Relaxed surfaces of Cu2GeTe3 (Imm2)

Miller indices refer to the conventional cell with roughly a = 4.3 Å, b = 12.6 Å, c = 5.9 Å. A slab's termination, or an adsorbate's site, needn't be the most stable one. Unless it was free, the lattice is the bulk crystal's, which may come from another functional.

A (101) slab (6 Cu, 3 Ge and 9 Te atoms), relaxed in r2SCAN+rVV10 with the first 6 atoms held:
18
Lattice="7.2699 0 0 -3.6342 6.2964 0 0 0 22.0975" pbc="T T F"
Cu 4.88 0.077 10.587
Cu -2.373 4.265 10.587
Ge 1.195 2.07 10.671
Te 2.492 4.315 11.428
Te 6.002 2.157 11.511
Te -1.132 6.277 11.511
Ge 0.028 0.049 6.711
Cu 3.703 2.181 7.751
Cu 0.038 4.298 7.751
Te 4.964 0.081 8.029
Te 1.236 2.141 7.994
Te -2.412 4.34 8.029
Cu 2.447 0.056 14.064
Cu -1.175 2.147 14.064
Ge 2.435 4.218 14.122
Te 0.036 0.062 14.944
Te 3.699 2.098 14.96
Te -0.032 4.253 14.96

A (101) slab with H added as an adsorbate (6 Cu, 3 Ge, 1 H and 9 Te atoms), relaxed in r2SCAN+rVV10 with the first 12 atoms held:
19
Lattice="7.2699 0 0 -3.6342 6.2964 0 0 0 22.0975" pbc="T T F"
Te 0.036 0.062 5.903
Te 3.699 2.098 5.887
Te -0.032 4.253 5.887
Ge 2.435 4.218 6.725
Cu 2.447 0.056 6.784
Cu -1.175 2.147 6.784
Te 6.002 2.157 9.337
Te -1.132 6.277 9.337
Te 2.492 4.315 9.419
Ge 1.195 2.07 10.176
Cu 4.88 0.077 10.261
Cu -2.373 4.265 10.261
Te 4.875 0.087 12.839
Te -2.362 4.266 12.839
Te 1.285 2.225 12.977
Cu 3.714 2.185 13.318
Cu 0.036 4.309 13.318
Ge 0.028 0.049 13.711
H 0.054 0.094 15.25

A (101) slab with H added as an adsorbate (6 Cu, 3 Ge, 1 H and 9 Te atoms), relaxed in r2SCAN+rVV10 with the first 12 atoms held:
19
Lattice="7.2699 0 0 -3.6342 6.2964 0 0 0 22.0975" pbc="T T F"
Ge 0.028 0.049 5.461
Cu 3.703 2.181 6.501
Cu 0.038 4.298 6.501
Te 1.236 2.141 6.744
Te 4.964 0.081 6.779
Te -2.412 4.34 6.779
Cu 4.88 0.077 9.337
Cu -2.373 4.265 9.337
Ge 1.195 2.07 9.421
Te 2.492 4.315 10.178
Te 6.002 2.157 10.261
Te -1.132 6.277 10.261
Cu 2.571 0.044 12.81
Cu -1.247 2.249 12.81
Ge 2.351 4.072 12.846
Te 0.042 0.074 13.433
Te 3.693 2.103 13.819
Te -0.025 4.25 13.819
H 3.511 6.081 15.073

A (101) slab with Cl added as an adsorbate (1 Cl, 6 Cu, 3 Ge and 9 Te atoms), relaxed in r2SCAN+rVV10 with the first 12 atoms held:
19
Lattice="7.2699 0 0 -3.6342 6.2964 0 0 0 22.0975" pbc="T T F"
Te 0.036 0.062 5.903
Te 3.699 2.098 5.887
Te -0.032 4.253 5.887
Ge 2.435 4.218 6.725
Cu 2.447 0.056 6.784
Cu -1.175 2.147 6.784
Te 6.002 2.157 9.337
Te -1.132 6.277 9.337
Te 2.492 4.315 9.419
Ge 1.195 2.07 10.176
Cu 4.88 0.077 10.261
Cu -2.373 4.265 10.261
Te 4.836 0.05 12.83
Te -2.374 4.214 12.83
Te 1.268 2.197 12.966
Cu 3.691 2.148 13.335
Cu 0.015 4.27 13.335
Ge 0.001 0.002 13.689
Cl 0.042 0.073 15.862

A (101) slab with Cl added as an adsorbate (1 Cl, 6 Cu, 3 Ge and 9 Te atoms), relaxed in r2SCAN+rVV10 with the first 12 atoms held:
19
Lattice="7.2699 0 0 -3.6342 6.2964 0 0 0 22.0975" pbc="T T F"
Te 0.036 0.062 5.903
Te 3.699 2.098 5.887
Te -0.032 4.253 5.887
Ge 2.435 4.218 6.725
Cu 2.447 0.056 6.784
Cu -1.175 2.147 6.784
Te 6.002 2.157 9.337
Te -1.132 6.277 9.337
Te 2.492 4.315 9.419
Ge 1.195 2.07 10.176
Cu 4.88 0.077 10.261
Cu -2.373 4.265 10.261
Te 1.142 1.977 12.762
Te 4.764 4.219 12.807
Te 1.272 6.235 12.806
Cu 3.606 2.029 13.032
Cu -0.046 4.137 13.032
Ge 3.344 5.791 14.567
Cl 2.353 4.077 15.651

A (101) slab (6 Cu, 3 Ge and 9 Te atoms), relaxed in HSE06+D4 with the first 12 atoms held:
18
Lattice="7.2699 0 0 -3.6342 6.2964 0 0 0 22.0975" pbc="T T F"
Te 0.036 0.062 5.903
Te 3.699 2.098 5.887
Te -0.032 4.253 5.887
Ge 2.435 4.218 6.725
Cu 2.447 0.056 6.784
Cu -1.175 2.147 6.784
Te 6.002 2.157 9.337
Te -1.132 6.277 9.337
Te 2.492 4.315 9.419
Ge 1.195 2.07 10.176
Cu 4.88 0.077 10.261
Cu -2.373 4.265 10.261
Te 4.989 0.092 12.805
Te 1.234 2.137 12.802
Te -2.414 4.367 12.805
Cu 3.712 2.194 13.101
Cu 0.045 4.312 13.101
Ge 0.038 0.067 14.083

A (101) slab with H added as an adsorbate (6 Cu, 3 Ge, 1 H and 9 Te atoms), relaxed in HSE06+D4 with the first 12 atoms held:
19
Lattice="7.2699 0 0 -3.6342 6.2964 0 0 0 22.0975" pbc="T T F"
Te 0.036 0.062 5.903
Te 3.699 2.098 5.887
Te -0.032 4.253 5.887
Ge 2.435 4.218 6.725
Cu 2.447 0.056 6.784
Cu -1.175 2.147 6.784
Te 6.002 2.157 9.337
Te -1.132 6.277 9.337
Te 2.492 4.315 9.419
Ge 1.195 2.07 10.176
Cu 4.88 0.077 10.261
Cu -2.373 4.265 10.261
Te 4.899 0.092 12.847
Te -2.369 4.289 12.847
Te 1.272 2.203 12.877
Cu 3.708 2.191 13.319
Cu 0.044 4.307 13.319
Ge 0.036 0.063 13.677
H 0.101 0.174 15.211

A (101) slab with Cl added as an adsorbate (1 Cl, 6 Cu, 3 Ge and 9 Te atoms), relaxed in HSE06+D4 with the first 12 atoms held:
19
Lattice="7.2699 0 0 -3.6342 6.2964 0 0 0 22.0975" pbc="T T F"
Te 0.036 0.062 5.903
Te 3.699 2.098 5.887
Te -0.032 4.253 5.887
Ge 2.435 4.218 6.725
Cu 2.447 0.056 6.784
Cu -1.175 2.147 6.784
Te 6.002 2.157 9.337
Te -1.132 6.277 9.337
Te 2.492 4.315 9.419
Ge 1.195 2.07 10.176
Cu 4.88 0.077 10.261
Cu -2.373 4.265 10.261
Te 4.858 0.053 12.835
Te -2.383 4.234 12.835
Te 1.257 2.176 12.883
Cu 3.688 2.151 13.359
Cu 0.019 4.269 13.359
Ge 0.006 0.011 13.632
Cl 0.113 0.196 15.792

A (141) slab (10 Cu, 5 Ge and 15 Te atoms), relaxed in r2SCAN+rVV10 with the first 12 atoms held:
30
Lattice="7.2707 0 0 1.3848 9.3506 0 0 0 25.7444" pbc="T T F"
Te 4.911 2.088 10.741
Cu 2.514 8.212 10.959
Te 7.421 7.575 11.632
Ge 3.755 4.174 11.785
Te 1.162 3.615 12.294
Cu 4.764 0.262 12.497
Te 3.786 8.883 13.068
Cu 7.274 5.657 13.287
Te 4.911 5.02 13.959
Ge 1.245 1.619 14.112
Te 5.923 1.059 14.622
Cu 3.639 7.056 14.824
Te 6.267 8.57 7.603
Ge 1.653 8.257 7.896
Te 7.259 4.561 8.225
Cu 1.986 5.988 8.395
Cu 3.663 0.803 9.056
Te 1.206 0.861 9.268
Ge 6.34 6.659 9.424
Te 3.771 6.171 10.07
Cu 7.248 2.922 10.156
Te 1.23 6.365 15.48
Cu 4.992 3.134 15.692
Te 2.498 2.564 16.184
Ge 7.205 8.475 16.45
Cu 7.869 4.217 16.612
Te 4.784 7.713 17.052
Cu 1.944 0.355 17.271
Te 6.079 3.231 17.988
Te 6.995 0.502 18.405

A (130) slab (20 Cu, 10 Ge and 30 Te atoms), relaxed in r2SCAN+rVV10:
60
Lattice="5.8832 0 0 0 17.9665 0 0 0 29.2297" pbc="T T F"
Ge 4.837 0.506 7.86
Te 1.386 1.371 8.474
Te 4.567 4.585 8.485
Te 4.021 9.899 8.49
Te 1.393 13.046 8.58
Te 4.259 15.997 8.586
Te 1.867 7.847 8.707
Cu 3.731 2.267 9.163
Cu 5.705 11.402 9.729
Cu 3.044 17.903 9.938
Cu 0.075 3.007 10.004
Ge 3.186 6.042 10.114
Cu 5.852 8.93 10.088
Cu 3.12 11.733 10.05
Ge 0.218 14.802 10.071
Te 1.507 4.459 11.541
Te 4.577 1.381 11.574
Te 1.564 10.335 11.62
Te 4.405 13.321 11.615
Te 1.633 16.436 11.569
Te 4.623 7.463 11.756
Ge 3.104 2.925 13.092
Cu 0.116 5.857 13.133
Cu 3.012 8.857 13.141
Cu 2.939 14.854 13.069
Cu 0.06 17.758 13.056
Ge 0.177 11.878 13.206
Te 4.541 16.225 14.514
Te 1.43 1.35 14.553
Te 4.581 4.414 14.649
Te 1.639 7.299 14.581
Te 4.371 10.363 14.677
Te 1.6 13.454 14.716
Ge 3.118 17.802 16.024
Cu 0.071 2.856 16.088
Cu 3.057 5.856 16.097
Ge 0.162 8.788 16.137
Cu 3.001 11.921 16.173
Cu 5.881 14.826 16.161
Te 1.682 4.25 17.474
Te 4.506 1.378 17.609
Te 1.463 16.358 17.614
Te 4.448 7.254 17.689
Te 1.636 10.332 17.656
Te 4.575 13.243 17.661
Cu 2.911 2.783 19.141
Ge 0.245 5.671 19.115
Cu 3.017 8.706 19.226
Ge 3.16 14.878 19.158
Cu 0.179 17.946 19.179
Cu 0.102 11.777 19.292
Cu 2.764 0.311 19.501
Cu 0.789 9.446 20.067
Te 4.808 3.866 20.523
Te 1.317 13.683 20.643
Te 4.334 16.633 20.65
Te 1.079 1.814 20.74
Te 1.625 7.128 20.745
Te 4.328 10.342 20.756
Ge 1.895 11.207 21.37

A (172) slab (16 Cu, 8 Ge and 24 Te atoms), relaxed in r2SCAN+rVV10 with the first 18 atoms held:
48
Lattice="10.3736 0 0 -3.2456 10.5614 0 0 0 25.4643" pbc="T T F"
Cu 0.093 4.172 11.008
Te 7.931 4.145 11.113
Te 7.761 0.023 11.463
Ge -3.162 10.463 11.552
Te 4.504 6.276 11.95
Cu 7.04 6.384 11.955
Cu 6.949 2.227 12.452
Te 4.413 2.2 12.557
Te 0.997 8.639 12.907
Ge 3.694 8.518 12.997
Te 0.985 4.331 13.395
Cu 3.521 4.439 13.4
Cu 3.43 0.281 13.897
Te 0.894 0.255 14.002
Ge 0.175 6.573 14.441
Te 7.852 6.694 14.351
Te 7.84 2.385 14.839
Cu 0.002 2.493 14.844
Te 7.853 5.8 7.345
Te 7.761 1.536 7.535
Te 4.265 7.99 7.842
Ge -0.172 4.711 8.099
Cu -0.425 2.391 8.254
Te 4.301 3.889 8.524
Ge 6.953 3.723 8.683
Cu 6.515 7.491 8.689
Te 1.206 10.151 8.932
Cu 3.77 10.171 9.056
Cu 3.739 6.179 9.516
Te 1.15 6.187 9.725
Ge 3.787 1.792 10.069
Te 1.065 1.93 10.159
Te -2.325 8.236 10.517
Cu 0.212 8.428 10.472
Te 4.6 8.926 15.431
Cu 7.228 8.861 15.492
Cu 6.532 0.486 15.773
Te 4.322 4.578 15.824
Ge 7.002 4.674 15.883
Cu 3.419 6.853 16.123
Te 4.119 0.5 16.374
Te 1.041 6.97 16.858
Cu -0.432 9.042 17.06
Te 0.823 2.649 17.279
Cu -0.222 4.88 17.529
Ge 3.438 2.744 17.77
Te 7.732 8.473 17.964
Te 7.864 5.569 18.229

A (132) slab (10 Cu, 5 Ge and 15 Te atoms), relaxed in r2SCAN+rVV10 with the first 6 atoms held:
30
Lattice="7.2699 0 0 -0.1298 10.3728 0 0 0 22.7924" pbc="T T F"
Cu 3.625 0.043 11.349
Te 5.996 6.116 11.327
Te 3.492 2.577 11.388
Cu 1.132 6.958 11.359
Ge 5.955 3.418 11.457
Te 1.117 9.494 11.466
Ge 1.172 6.763 7.031
Te 3.584 2.558 7.112
Te 5.877 6.137 7.105
Te 0.923 9.48 7.103
Cu 3.209 0.2 7.719
Cu 5.638 3.756 7.778
Cu 2.534 3.481 9.176
Cu 4.716 6.86 9.243
Te 0.063 2.661 9.254
Te 2.314 6.026 9.331
Te 4.603 9.421 9.32
Ge 7.077 10.298 9.332
Te 4.711 9.626 13.422
Cu 2.443 3.451 13.535
Te 2.234 5.996 13.453
Cu -0.117 10.368 13.52
Te 0.044 2.553 13.556
Ge 4.687 6.949 13.552
Cu 5.61 3.719 14.991
Cu 0.762 7.322 14.976
Te 3.532 2.509 15.631
Te 5.924 6.124 15.648
Te 1.037 9.686 15.667
Ge 3.646 10.244 15.891

A (211) slab (12 Cu, 6 Ge and 18 Te atoms), relaxed in r2SCAN+rVV10 with the first 14 atoms held:
36
Lattice="7.2699 0 0 1.2537 10.9775 0 0 0 25.5991" pbc="T T F"
Te 2.398 7.743 10.538
Ge 6.075 0.849 11.095
Te 6.021 9.579 11.234
Cu 2.373 2.958 11.706
Te 1.268 0.667 11.92
Cu 6.024 4.96 12.37
Te 4.778 2.742 12.521
Ge 2.439 6.825 13.078
Te 1.132 4.577 13.217
Cu 6.007 8.934 13.689
Te 4.902 6.643 13.902
Cu 2.389 10.936 14.353
Te 1.142 8.718 14.504
Ge 4.82 1.823 15.061
Te 6.62 8.733 7.054
Te 3.729 10.132 7.749
Ge 8.345 10.181 8.178
Cu 3.35 1.354 8.549
Te 5.886 1.669 8.597
Ge 3.643 6.044 8.707
Cu 7.216 3.772 9.096
Te 2.444 3.626 9.239
Cu 7.314 8.152 9.488
Te 6.062 5.827 9.933
Cu 3.699 10.02 10.313
Te 4.748 10.515 15.184
Cu 1.297 3.951 15.674
Te 7.295 1.638 15.893
Cu 4.81 5.781 16.312
Te 3.624 3.529 16.583
Cu 6.907 10.918 16.819
Ge 1.251 7.656 17.008
Te 7.194 5.442 17.164
Cu 5.184 9.232 17.307
Te 3.662 7.374 17.937
Te 7.33 9.283 18.65

A (100) slab (10 Cu, 5 Ge and 15 Te atoms), relaxed in r2SCAN+rVV10:
30
Lattice="5.8832 0 0 0 12.5914 0 0 0 22.804" pbc="T T F"
Te 1.57 2.159 6.795
Te 1.57 10.432 6.795
Te 1.485 6.296 7.145
Cu 0.386 4.116 7.8
Cu 0.386 8.475 7.8
Ge 1.005 0 8.097
Cu 2.629 1.975 9.131
Cu 2.629 10.617 9.131
Te 4.413 0 9.188
Te 4.297 4.033 9.309
Ge 2.94 6.296 9.263
Te 4.297 8.558 9.309
Ge 5.804 0 11.402
Te 1.452 2.117 11.402
Cu 5.753 4.143 11.402
Te 1.272 6.296 11.402
Cu 5.753 8.449 11.402
Te 1.452 10.475 11.402
Te 4.297 4.033 13.495
Ge 2.94 6.296 13.541
Te 4.297 8.558 13.495
Te 4.413 0 13.616
Cu 2.629 1.975 13.673
Cu 2.629 10.617 13.673
Ge 1.005 0 14.707
Cu 0.386 4.116 15.004
Cu 0.386 8.475 15.004
Te 1.485 6.296 15.659
Te 1.57 2.159 16.009
Te 1.57 10.432 16.009

A (112) slab (20 Cu, 10 Ge and 30 Te atoms), relaxed in r2SCAN+rVV10 with the first 24 atoms held:
60
Lattice="9.4526 0 0 3.6594 14.0718 0 0 0 26.225" pbc="T T F"
Te 6.642 3.21 11.066
Te 8.472 10.246 11.066
Ge 4.68 5.06 11.213
Ge 6.509 12.096 11.213
Cu 1.935 1.966 11.888
Cu 3.765 9.002 11.888
Te 3.855 0.308 11.958
Te 5.685 7.343 11.958
Cu 10.409 5.96 12.685
Cu 12.239 12.995 12.685
Te 2.785 4.202 12.78
Te 4.615 11.238 12.78
Te 9.538 1.16 13.445
Te 11.368 8.196 13.445
Ge 7.576 3.01 13.593
Ge 9.405 10.046 13.593
Te 8.581 5.293 14.337
Cu 6.661 6.952 14.267
Te 10.411 12.329 14.337
Cu 8.491 13.988 14.267
Cu 3.853 3.91 15.064
Cu 5.682 10.945 15.064
Te 5.681 2.152 15.159
Te 7.511 9.188 15.159
Te 7.11 3.589 7.257
Te 5.177 1.545 7.8
Cu 6.07 5.74 7.926
Te 6.51 8.145 7.913
Ge 11.107 7.032 8.418
Ge 9.382 0.004 8.464
Cu 4.997 9.973 8.611
Cu 3.199 2.732 8.691
Te 5.73 12.376 8.73
Te 3.723 5.223 8.76
Cu 8.44 4.02 9.394
Te 2.787 9.226 9.547
Te 0.919 2.27 9.569
Cu 10.631 11.043 10.092
Cu 5.616 0.994 10.234
Cu 7.485 7.929 10.21
Te 9.404 6.207 10.352
Te 11.268 13.419 10.374
Te 4.798 6.234 15.817
Te 6.607 13.224 15.816
Ge 0.939 0.936 15.995
Ge 2.847 8.076 16.012
Te 1.861 3.304 16.635
Cu 9.437 5.106 16.712
Cu 11.392 12.009 16.678
Te 3.874 10.335 16.776
Cu 9.112 9.229 17.099
Cu 6.648 2.02 17.547
Cu 4.158 2.705 17.471
Te 8.483 0.195 17.605
Te 10.498 7.219 17.641
Ge 5.207 4.785 18.158
Te 9.484 11.371 18.292
Te 7.691 4.26 18.362
Ge 7.343 12.896 18.45
Te 4.903 1.063 19.199
